Relaxed surfaces of LaMgNi2 (Pmma)

Miller indices refer to the conventional cell with roughly a = 5.2 Å, b = 4.1 Å, c = 7.2 Å. A slab's termination, or an adsorbate's site, needn't be the most stable one. Unless it was free, the lattice is the bulk crystal's, which may come from another functional.

A (001) slab (2 La, 2 Mg and 4 Ni atoms), relaxed in r2SCAN:
8
Lattice="4.1039 0 0 0 5.2114 0 0 0 20.3811" pbc="T T F"
Mg 0 3.909 7.917
La 2.052 1.303 8.213
Ni 2.052 3.909 9.58
Ni 0 0 10.191
Ni 0 2.606 10.191
Ni 2.052 1.303 10.801
La 2.052 3.909 12.168
Mg 0 1.303 12.464

A (001) slab with H added as an adsorbate (1 H, 4 La, 4 Mg and 8 Ni atoms), relaxed in r2SCAN with the first 10 atoms held:
17
Lattice="4.1039 5.2114 0 -4.1039 5.2114 0 0 0 20.3811" pbc="T T F"
Mg 0 3.909 6.667
Mg 0 9.12 6.667
La -2.052 6.514 6.963
La 2.052 6.514 6.963
Ni -2.052 3.909 8.33
Ni 2.052 3.909 8.33
Ni 0 0 8.941
Ni 0 2.606 8.941
Ni 0 5.211 8.941
Ni 0 7.817 8.941
Ni -2.049 6.555 9.572
Ni 2.049 6.555 9.572
La -1.963 3.975 10.952
La 1.963 3.975 10.952
Mg 0 1.276 11.209
Mg 0 6.545 11.273
H 0 4.798 12.129

A (001) slab with H added as an adsorbate (1 H, 4 La, 4 Mg and 8 Ni atoms), relaxed in r2SCAN with the first 10 atoms held:
17
Lattice="4.1039 5.2114 0 -4.1039 5.2114 0 0 0 20.3811" pbc="T T F"
Mg 0 3.909 6.667
Mg 0 9.12 6.667
La -2.052 6.514 6.963
La 2.052 6.514 6.963
Ni -2.052 3.909 8.33
Ni 2.052 3.909 8.33
Ni 0 0 8.941
Ni 0 2.606 8.941
Ni 0 5.211 8.941
Ni 0 7.817 8.941
Ni -2.052 6.514 9.579
Ni 2.052 6.514 9.579
La -2.05 3.909 10.953
La 2.05 3.909 10.953
Mg 0 1.365 11.256
Mg 0 6.452 11.256
H 0 3.909 12.075

A (001) slab with S added as an adsorbate (4 La, 4 Mg, 8 Ni and 1 S atoms), relaxed in r2SCAN with the first 10 atoms held:
17
Lattice="4.1039 5.2114 0 -4.1039 5.2114 0 0 0 20.3811" pbc="T T F"
Mg 0 3.909 6.667
Mg 0 9.12 6.667
La -2.052 6.514 6.963
La 2.052 6.514 6.963
Ni -2.052 3.909 8.33
Ni 2.052 3.909 8.33
Ni 0 0 8.941
Ni 0 2.606 8.941
Ni 0 5.211 8.941
Ni 0 7.817 8.941
Ni -2.052 6.514 9.637
Ni 2.052 6.514 9.637
La -2.178 3.909 10.949
La 2.178 3.909 10.949
Mg 0 1.539 11.33
Mg 0 6.279 11.33
S 0 3.909 12.654

A (001) slab with S added as an adsorbate (4 La, 4 Mg, 8 Ni and 1 S atoms), relaxed in r2SCAN with the first 10 atoms held:
17
Lattice="4.1039 5.2114 0 -4.1039 5.2114 0 0 0 20.3811" pbc="T T F"
Mg 0 3.909 6.667
Mg 0 9.12 6.667
La -2.052 6.514 6.963
La 2.052 6.514 6.963
Ni -2.052 3.909 8.33
Ni 2.052 3.909 8.33
Ni 0 0 8.941
Ni 0 2.606 8.941
Ni 0 5.211 8.941
Ni 0 7.817 8.941
Ni -2.052 6.514 9.435
Ni 2.052 6.514 9.595
La 2.052 3.784 10.943
La -2.052 4.033 10.943
Mg -0.066 1.303 11.211
Mg 0.066 6.514 11.211
S -2.052 6.514 12.537
